Relaxed crystal structures

Cu2Al4Te7 (C2), relaxed in r2SCAN:
{"group": "C2", "cell": {"a": 13.398, "b": 6.06, "c": 9.473, "beta": 98.43}, "sites": [["Al", "4c", 0.2122, 0.5, 0.1456], ["Al", "4c", 0.9318, 0.4954, 0.288], ["Cu", "4c", 0.1421, 0.0078, 0.4236], ["Te", "4c", 0.0692, 0.2411, 0.2057], ["Te", "4c", 0.8634, 0.7633, 0.0704], ["Te", "4c", 0.285, 0.7521, 0.3627], ["Te", "2b", 0, 0.7644, 0.5]]}
